Relaxed structures from a DFT study of interstitial N in ZnO (P63mc)

They can include metastable forms and reference structures, such as a clean host or a free molecule. Learned potentials proposed many of the starting structures, and made any amorphous part.

A periodic cell (NO70Zn70, charge +2, net moment 1 μB), relaxed in HSE06:
141
Lattice="0 11.2078 -5.2115 8.0885 -8.4059 -5.2115 -8.0885 -8.4059 -5.2115" pbc="T T T"
Zn -1.618 -4.699 -13.844
O 0.012 -9.358 -13.666
O 0.021 -3.716 -13.709
Zn 0.004 -7.491 -13.069
Zn -3.233 -1.854 -13.053
Zn -0.002 -1.855 -13.053
Zn 1.612 -4.672 -13.043
Zn 3.233 -1.869 -13.03
O -1.622 -5.086 -11.453
O 0.009 -13.027 -11.077
O -1.617 -10.255 -11.06
O 1.666 -10.299 -11.081
O 0.029 -7.527 -11.075
O 1.628 -4.673 -11.055
O -3.253 -1.8 -11.064
O 0.015 -1.806 -11.064
O -1.617 0.944 -11.065
O 4.809 0.903 -11.078
O -4.846 0.984 -11.064
O 1.611 0.982 -11.064
O 3.235 -7.462 -11.043
O 3.211 -1.881 -11.046
N -1.618 -4.173 -10.767
Zn 6.471 1.742 -10.565
Zn 0.092 -14.876 -10.523
Zn -1.618 -12.129 -10.437
Zn 1.643 -12.142 -10.411
Zn 0.062 -9.435 -10.446
Zn 1.619 -6.546 -10.417
Zn 3.302 -3.751 -10.445
Zn 4.844 -0.958 -10.433
Zn -1.618 -0.895 -10.403
Zn -4.895 -0.841 -10.429
Zn 1.658 -0.843 -10.43
Zn -6.471 1.885 -10.426
Zn -3.22 1.874 -10.405
Zn -0.015 1.873 -10.405
Zn 3.236 1.884 -10.426
Zn -1.616 -7.167 -10.223
Zn 0.444 -3.453 -10.219
Zn -3.681 -3.448 -10.221
O 6.471 1.796 -8.551
O -1.617 -12.138 -8.457
O -3.225 -9.322 -8.473
O -0.01 -9.322 -8.473
O 3.222 -9.336 -8.455
O -6.446 -3.746 -8.47
O 3.212 -3.746 -8.47
O 6.471 -3.729 -8.458
O 4.842 -0.952 -8.455
O -4.835 -0.93 -8.455
O 1.6 -0.93 -8.455
O 4.833 4.691 -8.498
O 1.617 -12.132 -8.439
O -4.837 -6.534 -8.449
O -1.617 -6.545 -8.431
O 1.603 -6.535 -8.449
O 4.86 -6.539 -8.406
O -3.255 -3.717 -8.381
O 0.022 -3.716 -8.378
O -1.617 -0.932 -8.437
O -6.477 1.87 -8.444
O -3.232 1.858 -8.435
O -0.003 1.858 -8.435
O 3.242 1.87 -8.444
O -4.854 4.662 -8.419
O -1.617 4.669 -8.433
O 1.619 4.662 -8.419
Zn 4.849 0.915 -7.858
Zn -4.843 -10.261 -7.826
Zn -1.618 -10.268 -7.827
Zn 1.609 -10.262 -7.826
Zn 4.827 -10.289 -7.847
Zn -3.264 -7.483 -7.765
Zn 0.03 -7.483 -7.764
Zn 3.223 -7.478 -7.838
Zn -4.88 -4.7 -7.761
Zn -1.616 -4.666 -7.806
Zn 1.647 -4.7 -7.76
Zn 4.852 -4.647 -7.847
Zn -6.452 -1.877 -7.847
Zn 3.217 -1.877 -7.847
Zn 6.471 -1.865 -7.835
Zn -4.853 0.943 -7.81
Zn -1.617 0.94 -7.789
Zn 1.618 0.943 -7.81
Zn -3.227 3.725 -7.818
Zn -0.008 3.725 -7.817
Zn 3.242 3.734 -7.832
Zn -1.617 6.536 -7.815
Zn 1.621 6.537 -7.819
Zn -3.224 -1.816 -7.748
Zn -0.01 -1.816 -7.747
O -6.437 -7.469 -5.859
O 3.203 -7.47 -5.859
O 4.844 -4.621 -5.866
O 3.188 -1.892 -5.87
O 4.826 0.88 -5.864
O 0.045 9.309 -5.866
O -3.224 -7.469 -5.816
O -0.01 -7.469 -5.816
O -4.845 -4.687 -5.81
O -1.617 -4.672 -5.85
O 1.611 -4.687 -5.809
O -3.221 -1.864 -5.795
O -0.014 -1.863 -5.795
O -1.617 0.92 -5.813
O 1.62 0.944 -5.832
O -3.214 3.708 -5.838
O -0.021 3.708 -5.838
O 3.226 3.734 -5.844
O -1.618 6.536 -5.838
O 1.642 6.525 -5.835
O 6.471 -7.47 -5.711
Zn 4.761 -6.47 -5.312
Zn -4.833 -6.548 -5.178
Zn -1.617 -6.526 -5.19
Zn 1.599 -6.548 -5.177
Zn -3.228 -3.741 -5.203
Zn -0.006 -3.741 -5.203
Zn 3.211 -3.736 -5.2
Zn 4.792 -1.028 -5.235
Zn -4.845 -0.923 -5.213
Zn 1.61 -0.923 -5.213
Zn -3.227 1.852 -5.185
Zn -0.007 1.852 -5.185
Zn 3.236 1.861 -5.206
Zn -1.618 4.67 -5.222
Zn 1.551 4.655 -5.233
Zn 0.009 7.448 -5.221
Zn -1.617 -0.926 -5.147
O -3.237 -3.749 -3.232
O 0.002 -3.749 -3.231
O 3.236 -3.726 -3.228
O -1.617 -0.924 -3.164
O 1.631 -0.93 -3.243
O -0.006 1.867 -3.194
Zn 0.027 -1.883 -2.635
Zn -1.617 0.942 -2.556
Zn 1.631 0.928 -2.627
Zn 0.003 3.759 -2.635

A periodic cell (NO70Zn70, net moment 1 μB), relaxed in HSE06:
141
Lattice="0 11.2078 -5.2115 8.0885 -8.4059 -5.2115 -8.0885 -8.4059 -5.2115" pbc="T T T"
O 0.003 -9.361 -13.666
O 0.009 -3.715 -13.703
Zn -1.618 -4.746 -13.422
Zn -0.012 -7.486 -13.04
Zn 1.594 -4.659 -13.013
Zn -3.234 -1.87 -13.006
Zn -0.001 -1.87 -13.006
Zn 3.237 -1.868 -13.033
O -1.615 -5.295 -11.54
O 0.001 -13.062 -11.065
O 1.645 -10.311 -11.056
O 0.056 -7.581 -11.061
O 3.241 -1.864 -11.053
O 4.821 0.913 -11.103
O -1.618 -10.297 -11.048
O 3.23 -7.455 -11.045
O 1.637 -4.656 -11.036
O -3.286 -1.761 -11.039
O 0.051 -1.762 -11.039
O -4.867 0.98 -11.044
O -1.617 0.95 -11.038
O 1.632 0.98 -11.044
N -1.617 -4.224 -10.727
Zn 6.471 1.806 -10.564
Zn 0.025 -14.924 -10.476
Zn -1.617 -12.159 -10.41
Zn 1.625 -12.162 -10.405
Zn 0.03 -9.428 -10.41
Zn -1.617 -6.87 -10.372
Zn 1.597 -6.531 -10.428
Zn 3.263 -3.729 -10.426
Zn -4.902 -0.871 -10.408
Zn -1.617 -0.924 -10.413
Zn 1.667 -0.871 -10.408
Zn 4.859 -0.935 -10.429
Zn -6.492 1.888 -10.421
Zn -3.233 1.875 -10.414
Zn -0.001 1.875 -10.414
Zn 3.257 1.887 -10.422
Zn -3.398 -3.594 -10.316
Zn 0.164 -3.594 -10.314
O 6.471 1.744 -8.607
O 3.22 -9.334 -8.456
O -1.617 -6.543 -8.457
O -6.476 -3.739 -8.45
O 6.471 -3.734 -8.457
O 4.851 -0.955 -8.454
O -1.618 4.673 -8.452
O 4.844 4.69 -8.492
O -1.617 -12.148 -8.434
O 1.616 -12.14 -8.433
O -3.23 -9.345 -8.435
O -0.004 -9.345 -8.435
O -4.842 -6.534 -8.449
O 1.607 -6.534 -8.449
O 4.853 -6.536 -8.44
O 3.241 -3.739 -8.45
O -4.868 -0.905 -8.429
O -1.617 -0.92 -8.43
O 1.634 -0.905 -8.429
O -6.494 1.884 -8.441
O -3.24 1.874 -8.436
O 0.005 1.874 -8.436
O 3.259 1.884 -8.442
O -4.863 4.663 -8.43
O 1.628 4.664 -8.43
O -3.29 -3.69 -8.336
O 0.056 -3.689 -8.334
Zn 4.833 -10.287 -7.867
Zn -1.617 -4.636 -7.88
Zn -4.853 -10.274 -7.805
Zn -1.617 -10.282 -7.8
Zn 1.618 -10.274 -7.805
Zn -3.242 -7.475 -7.802
Zn 0.007 -7.476 -7.802
Zn 3.226 -7.471 -7.836
Zn -4.881 -4.681 -7.784
Zn 1.647 -4.682 -7.783
Zn 4.859 -4.661 -7.83
Zn -6.469 -1.874 -7.82
Zn 3.234 -1.874 -7.82
Zn 6.471 -1.87 -7.818
Zn -3.245 -1.814 -7.777
Zn 0.01 -1.814 -7.777
Zn -1.617 0.95 -7.812
Zn 4.865 0.919 -7.829
Zn -4.87 0.963 -7.81
Zn 1.635 0.963 -7.81
Zn -3.234 3.744 -7.82
Zn -0.001 3.744 -7.82
Zn 3.259 3.746 -7.802
Zn -1.617 6.544 -7.835
Zn 1.616 6.538 -7.822
O -6.462 -7.466 -5.858
O 3.228 -7.466 -5.858
O -1.617 -4.669 -5.877
O 4.853 -4.656 -5.854
O -1.618 6.543 -5.856
O 0.033 9.319 -5.892
O -3.231 -7.467 -5.833
O -0.004 -7.467 -5.833
O 6.471 -7.474 -5.826
O -4.858 -4.691 -5.813
O 1.624 -4.691 -5.812
O 3.209 -1.905 -5.845
O -3.234 -1.847 -5.804
O -0.001 -1.847 -5.804
O 4.798 0.826 -5.85
O -1.617 0.944 -5.832
O 1.624 0.951 -5.833
O -3.225 3.737 -5.843
O -0.011 3.737 -5.843
O 3.216 3.75 -5.825
O 1.613 6.542 -5.841
Zn 4.828 -6.518 -5.265
Zn -4.85 -6.552 -5.193
Zn 1.615 -6.552 -5.193
Zn -1.617 -6.519 -5.221
Zn 3.229 -3.755 -5.193
Zn -3.231 -3.739 -5.246
Zn -0.004 -3.738 -5.246
Zn 4.824 -1.021 -5.198
Zn -4.864 -0.918 -5.219
Zn -1.618 -0.917 -5.192
Zn 1.629 -0.918 -5.218
Zn -3.237 1.874 -5.211
Zn 0.002 1.874 -5.211
Zn 3.257 1.875 -5.216
Zn -1.618 4.681 -5.221
Zn 1.591 4.677 -5.214
Zn -0.005 7.471 -5.217
O -3.238 -3.748 -3.26
O 0.002 -3.748 -3.26
O 3.238 -3.734 -3.221
O -1.617 -0.931 -3.212
O 1.634 -0.928 -3.244
O 0.001 1.87 -3.229
Zn 0.021 -1.881 -2.655
Zn -1.617 0.941 -2.608
Zn 1.628 0.935 -2.624
Zn -0.005 3.745 -2.619
